Relaxed structures from a DFT study of these cases:
- a 2-atom Ru cluster on bare MgO(100)
- a single Ru adatom on bare MgO(100)
- a 3-atom Ru cluster on bare MgO(100)
- a 4-atom Ru cluster on bare MgO(100)
- a 5-atom Ru cluster on bare MgO(100)
- a 6-atom Ru cluster on bare MgO(100)

They can include metastable forms and reference structures, such as a clean host or a free molecule. Learned potentials proposed many of the starting structures, and made any amorphous part.

A slab (Mg48O48Ru2, net moment 4 μB), relaxed in PBEsol with the first 32 atoms held:
98
Lattice="11.8655 0 0 0 11.8655 0 0 0 22.7" pbc="T T F"
O 1.465 1.476 2
O 4.431 1.476 2
O 7.398 1.476 2
O 10.364 1.476 2
Mg 2.948 2.96 2.04
Mg 5.915 2.96 2.04
Mg 8.881 2.96 2.04
Mg 11.847 2.96 2.04
O 1.465 4.443 2
O 4.431 4.443 2
O 7.398 4.443 2
O 10.364 4.443 2
Mg 2.948 5.926 2.04
Mg 5.915 5.926 2.04
Mg 8.881 5.926 2.04
Mg 11.847 5.926 2.04
O 1.465 7.409 2
O 4.431 7.409 2
O 7.398 7.409 2
O 10.364 7.409 2
Mg 2.948 8.892 2.04
Mg 5.915 8.892 2.04
Mg 8.881 8.892 2.04
Mg 11.847 8.892 2.04
O 1.465 10.376 2
O 4.431 10.376 2
O 7.398 10.376 2
O 10.364 10.376 2
Mg 2.948 11.859 2.04
Mg 5.915 11.859 2.04
Mg 8.881 11.859 2.04
Mg 11.847 11.859 2.04
Mg 1.452 1.492 4.121
Mg 4.445 1.492 4.121
Mg 7.399 1.474 4.142
Mg 10.363 1.474 4.142
O 2.948 2.964 4.122
O 5.923 2.963 4.123
O 8.881 2.957 4.134
O 11.839 2.963 4.123
Mg 1.462 4.443 4.127
Mg 4.435 4.443 4.127
Mg 7.402 4.443 4.131
Mg 10.359 4.443 4.131
O 2.948 5.922 4.122
O 5.923 5.923 4.123
O 8.881 5.929 4.134
O 11.839 5.923 4.124
Mg 1.452 7.394 4.121
Mg 4.445 7.394 4.121
Mg 7.399 7.411 4.143
Mg 10.363 7.411 4.143
O 2.948 8.89 4.136
O 8.881 8.895 4.14
Mg 1.474 10.376 4.142
Mg 4.423 10.376 4.141
Mg 7.392 10.376 4.15
Mg 10.369 10.376 4.15
O 2.948 11.86 4.136
O 8.881 11.856 4.141
O 5.902 8.903 4.155
O 11.86 8.902 4.154
O 5.902 11.848 4.155
O 11.86 11.849 4.155
Mg 2.947 0.16 6.185
O 1.447 1.517 6.226
O 4.448 1.516 6.225
Mg 2.948 2.99 6.222
Mg 5.92 2.97 6.223
Mg 8.881 2.961 6.233
Mg 11.842 2.97 6.223
Mg 2.948 5.895 6.222
Mg 5.92 5.916 6.223
Mg 8.881 5.925 6.233
Mg 11.842 5.916 6.223
O 1.448 7.369 6.226
O 4.448 7.369 6.225
Mg 2.947 8.726 6.185
Mg 8.881 8.892 6.241
Mg 8.881 11.859 6.241
Mg 5.917 0.016 6.276
Mg 11.846 0.015 6.274
O 7.4 1.479 6.274
O 10.363 1.479 6.274
O 1.462 4.443 6.257
O 4.434 4.443 6.257
O 7.4 4.443 6.264
O 10.362 4.443 6.264
O 7.4 7.406 6.274
O 10.363 7.407 6.274
Mg 5.917 8.87 6.276
Mg 11.846 8.871 6.274
O 7.383 10.376 6.28
O 10.379 10.376 6.28
O 1.526 10.375 6.374
O 4.373 10.375 6.374
Ru 2.977 10.376 8.148
Ru 3.073 10.38 10.257

A slab (Mg48O48Ru2, net moment 4 μB), relaxed in rev-vdW-DF2 with the first 32 atoms held:
98
Lattice="11.8655 0 0 0 11.8655 0 0 0 22.7" pbc="T T F"
O 1.465 1.476 2
O 4.431 1.476 2
O 7.398 1.476 2
O 10.364 1.476 2
Mg 2.948 2.96 2.04
Mg 5.915 2.96 2.04
Mg 8.881 2.96 2.04
Mg 11.847 2.96 2.04
O 1.465 4.443 2
O 4.431 4.443 2
O 7.398 4.443 2
O 10.364 4.443 2
Mg 2.948 5.926 2.04
Mg 5.915 5.926 2.04
Mg 8.881 5.926 2.04
Mg 11.847 5.926 2.04
O 1.465 7.409 2
O 4.431 7.409 2
O 7.398 7.409 2
O 10.364 7.409 2
Mg 2.948 8.892 2.04
Mg 5.915 8.892 2.04
Mg 8.881 8.892 2.04
Mg 11.847 8.892 2.04
O 1.465 10.376 2
O 4.431 10.376 2
O 7.398 10.376 2
O 10.364 10.376 2
Mg 2.948 11.859 2.04
Mg 5.915 11.859 2.04
Mg 8.881 11.859 2.04
Mg 11.847 11.859 2.04
Mg 1.452 1.49 4.138
Mg 4.444 1.49 4.138
O 2.948 2.963 4.138
O 5.922 2.963 4.14
O 11.84 2.963 4.14
Mg 1.462 4.443 4.143
Mg 4.434 4.443 4.143
Mg 7.402 4.443 4.147
Mg 10.36 4.443 4.147
O 2.948 5.922 4.138
O 5.922 5.923 4.14
O 11.84 5.923 4.14
Mg 1.452 7.395 4.138
Mg 4.444 7.395 4.138
Mg 7.399 1.474 4.158
Mg 10.363 1.475 4.158
O 8.881 2.957 4.151
O 8.881 5.928 4.151
Mg 7.399 7.411 4.159
Mg 10.363 7.411 4.158
O 2.948 8.892 4.154
O 5.903 8.902 4.17
O 8.881 8.894 4.158
O 11.858 8.901 4.17
Mg 1.472 10.376 4.156
Mg 4.424 10.376 4.155
Mg 7.393 10.376 4.166
Mg 10.368 10.376 4.165
O 5.903 11.849 4.171
O 11.858 11.85 4.17
O 2.948 11.86 4.154
O 8.881 11.857 4.158
Mg 2.947 0.149 6.22
Mg 2.947 8.737 6.22
Mg 5.918 0.015 6.311
Mg 11.845 0.013 6.309
O 1.449 1.512 6.256
O 4.447 1.512 6.255
O 7.4 1.479 6.303
O 10.363 1.479 6.303
Mg 2.948 2.988 6.258
Mg 5.919 2.969 6.26
Mg 8.881 2.961 6.27
Mg 11.843 2.969 6.26
O 1.463 4.443 6.286
O 4.433 4.443 6.286
O 7.399 4.443 6.293
O 10.363 4.443 6.293
Mg 2.948 5.898 6.258
Mg 5.919 5.917 6.26
Mg 8.881 5.925 6.27
Mg 11.843 5.917 6.26
O 1.449 7.374 6.256
O 4.447 7.374 6.255
O 7.4 7.406 6.303
O 10.363 7.407 6.303
Mg 5.918 8.871 6.311
Mg 8.881 8.892 6.279
Mg 11.845 8.873 6.309
O 7.384 10.376 6.31
O 10.377 10.376 6.31
Mg 8.881 11.86 6.278
O 1.52 10.375 6.402
O 4.38 10.375 6.402
Ru 2.986 10.376 8.234
Ru 3.107 10.38 10.355

A slab (Mg48O48Ru3, net moment 8 μB), relaxed in r2SCAN+rVV10 with the first 32 atoms held:
99
Lattice="11.8655 0 0 0 11.8655 0 0 0 22.7" pbc="T T F"
O 1.465 1.476 2
O 4.431 1.476 2
O 7.398 1.476 2
O 10.364 1.476 2
Mg 2.948 2.96 2.04
Mg 5.915 2.96 2.04
Mg 8.881 2.96 2.04
Mg 11.847 2.96 2.04
O 1.465 4.443 2
O 4.431 4.443 2
O 7.398 4.443 2
O 10.364 4.443 2
Mg 2.948 5.926 2.04
Mg 5.915 5.926 2.04
Mg 8.881 5.926 2.04
Mg 11.847 5.926 2.04
O 1.465 7.409 2
O 4.431 7.409 2
O 7.398 7.409 2
O 10.364 7.409 2
Mg 2.948 8.892 2.04
Mg 5.915 8.892 2.04
Mg 8.881 8.892 2.04
Mg 11.847 8.892 2.04
O 1.465 10.376 2
O 4.431 10.376 2
O 7.398 10.376 2
O 10.364 10.376 2
Mg 2.948 11.859 2.04
Mg 5.915 11.859 2.04
Mg 8.881 11.859 2.04
Mg 11.847 11.859 2.04
O 8.894 0.006 4.103
Mg 1.464 1.475 4.12
Mg 4.433 1.475 4.125
Mg 7.402 1.485 4.117
Mg 10.368 1.481 4.114
O 2.945 2.951 4.115
O 5.916 2.958 4.117
O 8.883 2.965 4.116
O 11.845 2.958 4.115
Mg 1.456 4.434 4.111
Mg 4.433 4.439 4.127
Mg 7.395 4.445 4.131
Mg 10.362 4.442 4.12
O 2.939 5.917 4.113
O 5.92 5.939 4.148
O 8.87 5.936 4.135
O 11.839 5.923 4.115
Mg 1.461 7.411 4.127
Mg 4.416 7.394 4.118
Mg 7.401 7.399 4.111
Mg 10.363 7.411 4.125
O 2.961 8.898 4.148
O 5.91 8.888 4.133
O 8.875 8.885 4.124
O 11.846 8.894 4.118
Mg 1.467 10.373 4.131
Mg 4.421 10.379 4.11
Mg 7.42 10.398 4.101
Mg 10.372 10.38 4.117
O 2.958 11.848 4.135
O 5.907 11.853 4.124
O 11.853 11.861 4.116
Mg 5.992 8.97 6.138
Mg 2.928 0.018 6.228
Mg 5.96 0.035 6.228
Mg 8.898 0.01 6.192
O 1.463 1.477 6.238
O 4.434 1.468 6.236
O 7.409 1.491 6.23
O 10.368 1.481 6.231
Mg 2.947 2.948 6.204
Mg 5.913 2.952 6.209
Mg 8.884 2.96 6.205
Mg 11.844 2.957 6.203
O 1.446 4.424 6.224
O 4.416 4.41 6.219
O 7.409 4.436 6.233
O 10.365 4.441 6.238
Mg 2.885 5.862 6.191
Mg 8.906 5.905 6.228
Mg 11.835 5.924 6.204
O 4.36 7.338 6.195
O 1.432 7.394 6.219
O 10.355 7.412 6.236
Mg 8.922 8.938 6.229
Mg 11.84 8.891 6.209
O 1.458 10.387 6.233
O 7.442 10.42 6.15
O 10.379 10.387 6.23
Mg 11.848 11.862 6.205
Mg 5.914 5.848 6.316
O 7.424 7.43 6.338
Mg 2.87 8.892 6.316
O 4.453 10.402 6.338
Ru 4.442 7.42 8.279
Ru 6.763 7.84 8.429
Ru 4.862 9.741 8.43

A slab (Mg48O48Ru3, net moment 8 μB), relaxed in r2SCAN+rVV10 with the first 32 atoms held:
99
Lattice="11.8655 0 0 0 11.8655 0 0 0 22.7" pbc="T T F"
O 1.465 1.476 2
O 4.431 1.476 2
O 7.398 1.476 2
O 10.364 1.476 2
Mg 2.948 2.96 2.04
Mg 5.915 2.96 2.04
Mg 8.881 2.96 2.04
Mg 11.847 2.96 2.04
O 1.465 4.443 2
O 4.431 4.443 2
O 7.398 4.443 2
O 10.364 4.443 2
Mg 2.948 5.926 2.04
Mg 5.915 5.926 2.04
Mg 8.881 5.926 2.04
Mg 11.847 5.926 2.04
O 1.465 7.409 2
O 4.431 7.409 2
O 7.398 7.409 2
O 10.364 7.409 2
Mg 2.948 8.892 2.04
Mg 5.915 8.892 2.04
Mg 8.881 8.892 2.04
Mg 11.847 8.892 2.04
O 1.465 10.376 2
O 4.431 10.376 2
O 7.398 10.376 2
O 10.364 10.376 2
Mg 2.948 11.859 2.04
Mg 5.915 11.859 2.04
Mg 8.881 11.859 2.04
Mg 11.847 11.859 2.04
Mg 1.463 1.476 4.117
Mg 4.433 1.476 4.117
Mg 7.399 1.476 4.118
Mg 10.363 1.476 4.118
O 2.948 2.96 4.117
O 5.917 2.958 4.116
O 8.881 2.958 4.116
O 11.845 2.958 4.116
Mg 1.461 4.439 4.122
Mg 4.435 4.439 4.122
Mg 7.401 4.438 4.117
Mg 10.361 4.438 4.117
O 2.948 5.937 4.15
O 5.91 5.93 4.128
O 8.881 5.923 4.116
O 11.851 5.929 4.127
Mg 1.464 7.409 4.119
Mg 4.432 7.409 4.119
Mg 7.399 7.409 4.121
Mg 10.363 7.409 4.121
O 2.948 8.881 4.15
O 5.91 8.889 4.128
O 8.881 8.895 4.116
O 11.851 8.889 4.128
Mg 1.461 10.38 4.122
Mg 4.435 10.38 4.122
Mg 7.401 10.38 4.117
Mg 10.361 10.38 4.117
O 2.948 11.858 4.117
O 5.917 11.86 4.116
O 8.881 11.861 4.116
O 11.845 11.86 4.116
Mg 2.948 0.011 6.204
Mg 5.917 0.002 6.203
Mg 11.845 0.002 6.203
O 1.465 1.477 6.233
O 4.432 1.477 6.233
O 7.398 1.476 6.236
O 10.364 1.476 6.236
Mg 2.948 2.943 6.204
Mg 5.917 2.951 6.203
Mg 8.881 2.956 6.203
Mg 11.845 2.951 6.203
O 1.452 4.426 6.221
O 4.444 4.426 6.221
O 7.407 4.434 6.232
O 10.355 4.434 6.232
Mg 2.948 5.831 6.249
Mg 5.961 5.89 6.215
Mg 8.881 5.927 6.204
Mg 11.801 5.89 6.216
O 7.405 7.409 6.224
O 10.357 7.409 6.224
Mg 5.962 8.928 6.217
Mg 8.881 8.891 6.204
Mg 11.8 8.928 6.217
Mg 2.948 8.989 6.249
O 1.452 10.392 6.221
O 4.444 10.392 6.221
O 7.407 10.384 6.232
O 10.355 10.384 6.232
Mg 8.881 11.862 6.203
O 1.423 7.408 6.271
O 4.474 7.408 6.274
Ru 1.747 7.41 8.401
Ru 4.149 7.411 8.405
Ru 2.947 7.448 10.413

A slab (Mg48O48Ru3, net moment 4 μB), relaxed in PBEsol with the first 32 atoms held:
99
Lattice="11.8655 0 0 0 11.8655 0 0 0 22.7" pbc="T T F"
O 1.465 1.476 2
O 4.431 1.476 2
O 7.398 1.476 2
O 10.364 1.476 2
Mg 2.948 2.96 2.04
Mg 5.915 2.96 2.04
Mg 8.881 2.96 2.04
Mg 11.847 2.96 2.04
O 1.465 4.443 2
O 4.431 4.443 2
O 7.398 4.443 2
O 10.364 4.443 2
Mg 2.948 5.926 2.04
Mg 5.915 5.926 2.04
Mg 8.881 5.926 2.04
Mg 11.847 5.926 2.04
O 1.465 7.409 2
O 4.431 7.409 2
O 7.398 7.409 2
O 10.364 7.409 2
Mg 2.948 8.892 2.04
Mg 5.915 8.892 2.04
Mg 8.881 8.892 2.04
Mg 11.847 8.892 2.04
O 1.465 10.376 2
O 4.431 10.376 2
O 7.398 10.376 2
O 10.364 10.376 2
Mg 2.948 11.859 2.04
Mg 5.915 11.859 2.04
Mg 8.881 11.859 2.04
Mg 11.847 11.859 2.04
O 8.888 0 4.116
O 11.844 -0.001 4.12
Mg 1.46 1.48 4.127
Mg 4.429 1.475 4.137
Mg 7.401 1.48 4.127
Mg 10.367 1.479 4.123
O 2.944 2.958 4.128
O 5.912 2.955 4.125
O 8.887 2.957 4.12
O 11.848 2.96 4.126
Mg 1.462 4.44 4.134
Mg 4.43 4.441 4.141
Mg 7.4 4.435 4.135
Mg 10.368 4.438 4.128
O 2.955 5.933 4.149
O 8.877 5.928 4.139
O 11.846 5.922 4.128
Mg 1.463 7.408 4.141
Mg 7.402 7.398 4.127
Mg 10.363 7.407 4.138
O 8.874 8.883 4.139
O 11.843 8.889 4.125
Mg 1.457 10.378 4.134
Mg 4.42 10.38 4.126
Mg 7.413 10.391 4.126
Mg 10.367 10.379 4.127
O 2.95 11.855 4.139
O 5.905 11.852 4.139
O 5.916 5.939 4.168
Mg 4.432 7.41 4.151
O 2.961 8.893 4.168
O 5.913 8.89 4.18
Mg 2.891 0.033 6.243
Mg 8.896 0.008 6.217
Mg 5.916 2.941 6.226
Mg 8.886 2.947 6.221
Mg 2.945 2.954 6.23
Mg 11.845 2.958 6.226
O 7.418 4.398 6.221
Mg 8.92 5.869 6.243
Mg 11.842 5.923 6.23
Mg 11.829 8.894 6.227
O 1.42 10.396 6.22
O 7.442 10.42 6.203
Mg 11.834 11.864 6.221
Mg 5.957 0.046 6.256
O 1.452 1.487 6.259
O 4.428 1.476 6.263
O 7.408 1.483 6.255
O 10.365 1.477 6.256
O 1.455 4.433 6.263
O 4.416 4.414 6.254
O 10.375 4.43 6.259
Mg 5.923 5.797 6.321
Mg 2.905 5.883 6.258
O 1.436 7.393 6.254
O 4.399 7.377 6.32
O 7.473 7.4 6.311
O 10.364 7.406 6.263
Mg 2.819 8.901 6.321
Mg 8.933 8.935 6.256
Mg 6.021 9 6.256
O 10.37 10.386 6.255
O 4.422 10.451 6.311
Ru 6.944 7.344 8.301
Ru 4.796 7.774 8.345
Ru 4.366 9.921 8.301

A slab (Mg48O48Ru3, net moment 8 μB), relaxed in rev-vdW-DF2 with the first 32 atoms held:
99
Lattice="11.8655 0 0 0 11.8655 0 0 0 22.7" pbc="T T F"
O 1.465 1.476 2
O 4.431 1.476 2
O 7.398 1.476 2
O 10.364 1.476 2
Mg 2.948 2.96 2.04
Mg 5.915 2.96 2.04
Mg 8.881 2.96 2.04
Mg 11.847 2.96 2.04
O 1.465 4.443 2
O 4.431 4.443 2
O 7.398 4.443 2
O 10.364 4.443 2
Mg 2.948 5.926 2.04
Mg 5.915 5.926 2.04
Mg 8.881 5.926 2.04
Mg 11.847 5.926 2.04
O 1.465 7.409 2
O 4.431 7.409 2
O 7.398 7.409 2
O 10.364 7.409 2
Mg 2.948 8.892 2.04
Mg 5.915 8.892 2.04
Mg 8.881 8.892 2.04
Mg 11.847 8.892 2.04
O 1.465 10.376 2
O 4.431 10.376 2
O 7.398 10.376 2
O 10.364 10.376 2
Mg 2.948 11.859 2.04
Mg 5.915 11.859 2.04
Mg 8.881 11.859 2.04
Mg 11.847 11.859 2.04
O 8.894 0.006 4.131
Mg 1.464 1.475 4.15
Mg 7.401 1.483 4.148
Mg 10.368 1.481 4.144
O 2.945 2.952 4.145
O 5.917 2.958 4.147
O 8.883 2.966 4.146
O 11.845 2.958 4.145
Mg 1.457 4.435 4.141
O 2.941 5.919 4.144
O 11.839 5.923 4.145
Mg 4.417 7.394 4.146
Mg 7.402 7.399 4.132
O 11.846 8.894 4.147
Mg 4.421 10.38 4.131
Mg 7.419 10.397 4.134
Mg 10.371 10.379 4.148
O 11.853 11.861 4.146
Mg 4.433 1.475 4.157
Mg 4.433 4.44 4.158
Mg 7.394 4.445 4.164
Mg 10.363 4.442 4.15
O 5.921 5.94 4.178
O 8.87 5.936 4.168
Mg 1.462 7.411 4.159
Mg 10.363 7.411 4.158
O 2.963 8.899 4.178
O 5.91 8.887 4.165
O 8.873 8.882 4.156
Mg 1.467 10.372 4.163
O 2.958 11.848 4.168
O 5.905 11.851 4.156
Mg 5.982 8.96 6.191
O 7.439 10.416 6.199
Mg 2.926 0.02 6.294
Mg 5.961 0.033 6.302
Mg 8.897 0.009 6.252
O 1.462 1.478 6.298
O 4.434 1.468 6.293
O 7.41 1.491 6.288
O 10.368 1.48 6.289
Mg 2.946 2.949 6.265
Mg 5.913 2.951 6.269
Mg 8.885 2.959 6.267
Mg 11.845 2.957 6.264
O 1.447 4.425 6.282
O 4.417 4.412 6.275
O 7.409 4.436 6.293
O 10.366 4.44 6.298
Mg 2.889 5.867 6.26
Mg 8.908 5.904 6.294
Mg 11.837 5.924 6.265
O 1.434 7.395 6.275
O 4.373 7.351 6.25
O 10.356 7.412 6.293
Mg 8.92 8.939 6.302
Mg 11.839 8.891 6.269
O 1.458 10.386 6.293
O 10.379 10.387 6.288
Mg 11.847 11.863 6.267
Mg 5.91 5.849 6.384
O 7.422 7.425 6.417
Mg 2.871 8.888 6.384
O 4.447 10.4 6.417
Ru 4.453 7.431 8.358
Ru 6.789 7.844 8.483
Ru 4.864 9.767 8.482

A slab (Mg48O48Ru3, net moment 8 μB), relaxed in PBEsol with the first 32 atoms held:
99
Lattice="11.8655 0 0 0 11.8655 0 0 0 22.7" pbc="T T F"
O 1.465 1.476 2
O 4.431 1.476 2
O 7.398 1.476 2
O 10.364 1.476 2
Mg 2.948 2.96 2.04
Mg 5.915 2.96 2.04
Mg 8.881 2.96 2.04
Mg 11.847 2.96 2.04
O 1.465 4.443 2
O 4.431 4.443 2
O 7.398 4.443 2
O 10.364 4.443 2
Mg 2.948 5.926 2.04
Mg 5.915 5.926 2.04
Mg 8.881 5.926 2.04
Mg 11.847 5.926 2.04
O 1.465 7.409 2
O 4.431 7.409 2
O 7.398 7.409 2
O 10.364 7.409 2
Mg 2.948 8.892 2.04
Mg 5.915 8.892 2.04
Mg 8.881 8.892 2.04
Mg 11.847 8.892 2.04
O 1.465 10.376 2
O 4.431 10.376 2
O 7.398 10.376 2
O 10.364 10.376 2
Mg 2.948 11.859 2.04
Mg 5.915 11.859 2.04
Mg 8.881 11.859 2.04
Mg 11.847 11.859 2.04
Mg 1.463 1.476 4.13
Mg 4.433 1.476 4.13
Mg 7.399 1.476 4.131
Mg 10.363 1.476 4.131
O 2.948 2.96 4.129
O 5.917 2.958 4.128
O 8.881 2.958 4.129
O 11.844 2.958 4.128
Mg 1.461 4.439 4.137
Mg 4.435 4.439 4.137
Mg 7.401 4.439 4.132
Mg 10.361 4.439 4.132
O 5.909 5.93 4.143
O 8.881 5.923 4.128
O 11.853 5.93 4.144
Mg 1.464 7.409 4.131
Mg 4.432 7.409 4.131
Mg 7.399 7.409 4.137
Mg 10.363 7.409 4.137
O 5.909 8.888 4.144
O 8.881 8.895 4.128
O 11.853 8.888 4.144
Mg 1.461 10.38 4.137
Mg 4.436 10.38 4.136
Mg 7.401 10.38 4.131
Mg 10.361 10.38 4.132
O 2.948 11.858 4.129
O 5.918 11.86 4.128
O 8.881 11.861 4.129
O 11.844 11.86 4.128
O 2.948 5.938 4.166
O 2.948 8.88 4.165
Mg 2.948 0.012 6.228
Mg 5.918 0.003 6.227
Mg 11.844 0.003 6.227
Mg 2.948 2.942 6.228
Mg 5.918 2.95 6.227
Mg 8.881 2.955 6.227
Mg 11.844 2.95 6.227
Mg 5.962 5.889 6.249
Mg 8.881 5.927 6.228
Mg 11.799 5.889 6.249
Mg 5.963 8.93 6.25
Mg 8.881 8.892 6.229
O 1.451 10.396 6.248
O 4.445 10.396 6.248
Mg 8.881 11.863 6.227
O 1.464 1.477 6.261
O 4.432 1.477 6.261
O 7.398 1.477 6.264
O 10.363 1.477 6.264
O 1.452 4.423 6.25
O 4.445 4.423 6.25
O 7.408 4.433 6.261
O 10.354 4.433 6.261
Mg 2.948 5.828 6.279
O 1.424 7.407 6.299
O 4.472 7.407 6.3
O 7.406 7.409 6.251
O 10.356 7.409 6.251
Mg 11.799 8.93 6.25
Mg 2.948 8.993 6.278
O 7.408 10.386 6.261
O 10.354 10.386 6.261
Ru 1.746 7.426 8.401
Ru 4.15 7.426 8.401
Ru 2.948 7.451 10.404

A slab (Mg48O48Ru3, net moment 8 μB), relaxed in rev-vdW-DF2 with the first 32 atoms held:
99
Lattice="11.8655 0 0 0 11.8655 0 0 0 22.7" pbc="T T F"
O 1.465 1.476 2
O 4.431 1.476 2
O 7.398 1.476 2
O 10.364 1.476 2
Mg 2.948 2.96 2.04
Mg 5.915 2.96 2.04
Mg 8.881 2.96 2.04
Mg 11.847 2.96 2.04
O 1.465 4.443 2
O 4.431 4.443 2
O 7.398 4.443 2
O 10.364 4.443 2
Mg 2.948 5.926 2.04
Mg 5.915 5.926 2.04
Mg 8.881 5.926 2.04
Mg 11.847 5.926 2.04
O 1.465 7.409 2
O 4.431 7.409 2
O 7.398 7.409 2
O 10.364 7.409 2
Mg 2.948 8.892 2.04
Mg 5.915 8.892 2.04
Mg 8.881 8.892 2.04
Mg 11.847 8.892 2.04
O 1.465 10.376 2
O 4.431 10.376 2
O 7.398 10.376 2
O 10.364 10.376 2
Mg 2.948 11.859 2.04
Mg 5.915 11.859 2.04
Mg 8.881 11.859 2.04
Mg 11.847 11.859 2.04
Mg 1.463 1.476 4.146
Mg 4.433 1.476 4.146
Mg 7.399 1.476 4.147
Mg 10.363 1.476 4.147
O 2.948 2.96 4.146
O 5.917 2.958 4.145
O 8.881 2.958 4.146
O 11.845 2.958 4.146
Mg 7.401 4.439 4.147
Mg 10.361 4.439 4.147
O 8.881 5.923 4.145
Mg 1.464 7.409 4.148
Mg 4.432 7.409 4.148
O 8.881 8.895 4.145
Mg 7.401 10.379 4.147
Mg 10.361 10.379 4.147
O 2.948 11.859 4.146
O 5.917 11.86 4.146
O 8.881 11.861 4.146
O 11.845 11.86 4.146
Mg 1.462 4.44 4.154
Mg 4.434 4.44 4.153
O 2.948 5.937 4.181
O 5.91 5.93 4.158
O 11.852 5.93 4.159
Mg 7.399 7.409 4.152
Mg 10.363 7.409 4.152
O 2.948 8.881 4.18
O 5.91 8.889 4.159
O 11.852 8.889 4.159
Mg 1.462 10.379 4.153
Mg 4.434 10.379 4.153
Mg 2.948 0.01 6.265
Mg 5.917 0.002 6.265
Mg 11.844 0.002 6.264
O 1.464 1.477 6.292
O 4.432 1.476 6.292
O 7.398 1.476 6.294
O 10.364 1.476 6.294
Mg 2.948 2.943 6.264
Mg 5.918 2.95 6.264
Mg 8.881 2.955 6.264
Mg 11.844 2.95 6.264
O 1.453 4.427 6.279
O 4.444 4.426 6.279
O 7.407 4.433 6.29
O 10.355 4.433 6.291
Mg 2.948 5.835 6.314
Mg 5.961 5.89 6.28
Mg 8.881 5.927 6.265
Mg 11.802 5.891 6.281
O 1.428 7.407 6.333
O 4.469 7.407 6.333
O 7.404 7.409 6.28
O 10.358 7.409 6.281
Mg 5.96 8.928 6.282
Mg 8.881 8.892 6.266
Mg 11.801 8.928 6.282
Mg 2.948 8.985 6.311
O 1.452 10.392 6.277
O 4.444 10.392 6.277
O 7.407 10.385 6.29
O 10.355 10.385 6.29
Mg 8.881 11.862 6.264
Ru 1.736 7.434 8.476
Ru 4.162 7.433 8.475
Ru 2.95 7.553 10.49

A slab (Mg48O48Ru4, net moment 6 μB), relaxed in r2SCAN+rVV10 with the first 32 atoms held:
100
Lattice="11.8655 0 0 0 11.8655 0 0 0 22.7" pbc="T T F"
O 1.465 1.476 2
O 4.431 1.476 2
O 7.398 1.476 2
O 10.364 1.476 2
Mg 2.948 2.96 2.04
Mg 5.915 2.96 2.04
Mg 8.881 2.96 2.04
Mg 11.847 2.96 2.04
O 1.465 4.443 2
O 4.431 4.443 2
O 7.398 4.443 2
O 10.364 4.443 2
Mg 2.948 5.926 2.04
Mg 5.915 5.926 2.04
Mg 8.881 5.926 2.04
Mg 11.847 5.926 2.04
O 1.465 7.409 2
O 4.431 7.409 2
O 7.398 7.409 2
O 10.364 7.409 2
Mg 2.948 8.892 2.04
Mg 5.915 8.892 2.04
Mg 8.881 8.892 2.04
Mg 11.847 8.892 2.04
O 1.465 10.376 2
O 4.431 10.376 2
O 7.398 10.376 2
O 10.364 10.376 2
Mg 2.948 11.859 2.04
Mg 5.915 11.859 2.04
Mg 8.881 11.859 2.04
Mg 11.847 11.859 2.04
Mg 1.468 1.481 4.12
Mg 4.435 1.48 4.113
Mg 7.394 1.481 4.113
Mg 10.36 1.481 4.121
O 2.952 2.959 4.11
O 5.915 2.96 4.11
O 8.877 2.961 4.11
O 11.847 2.96 4.111
Mg 1.468 4.438 4.121
Mg 4.435 4.439 4.114
Mg 7.394 4.439 4.114
Mg 10.361 4.438 4.12
O 2.95 5.924 4.117
O 5.915 5.922 4.11
O 8.883 5.928 4.12
O 11.846 5.939 4.138
Mg 1.482 7.392 4.106
Mg 4.436 7.406 4.12
Mg 7.393 7.406 4.12
Mg 10.349 7.394 4.108
O 2.936 8.893 4.138
O 5.915 8.892 4.111
O 8.893 8.891 4.137
O 11.847 8.892 4.136
Mg 1.48 10.39 4.108
Mg 4.436 10.379 4.12
Mg 7.393 10.379 4.121
Mg 10.347 10.393 4.106
O 11.848 11.846 4.138
O 2.946 11.857 4.121
O 5.914 11.863 4.11
O 8.879 11.861 4.117
Mg 11.846 8.89 6.135
Mg 2.987 0.033 6.215
Mg 8.84 0.034 6.218
O 1.475 1.49 6.215
O 4.439 1.484 6.223
O 7.389 1.485 6.223
O 10.355 1.495 6.216
Mg 2.952 2.959 6.2
Mg 5.915 2.96 6.198
Mg 8.877 2.96 6.2
Mg 11.847 2.959 6.204
O 1.475 4.425 6.216
O 4.44 4.434 6.223
O 7.39 4.435 6.223
O 10.354 4.429 6.216
Mg 2.989 5.885 6.217
Mg 5.915 5.923 6.2
Mg 8.842 5.887 6.216
O 1.52 7.354 6.223
O 4.449 7.399 6.216
O 7.384 7.399 6.216
O 10.325 7.37 6.249
Mg 5.915 8.893 6.204
O 1.505 10.415 6.25
O 4.445 10.386 6.215
O 7.38 10.385 6.216
O 10.309 10.432 6.223
Mg 5.914 11.862 6.2
Mg 11.846 0.078 6.254
Mg 11.848 5.841 6.254
Mg 3.034 8.89 6.253
Mg 8.796 8.893 6.254
Ru 1.113 7.761 8.291
Ru 10.716 10.024 8.29
Ru 10.677 7.722 8.357
Ru 1.152 10.063 8.351
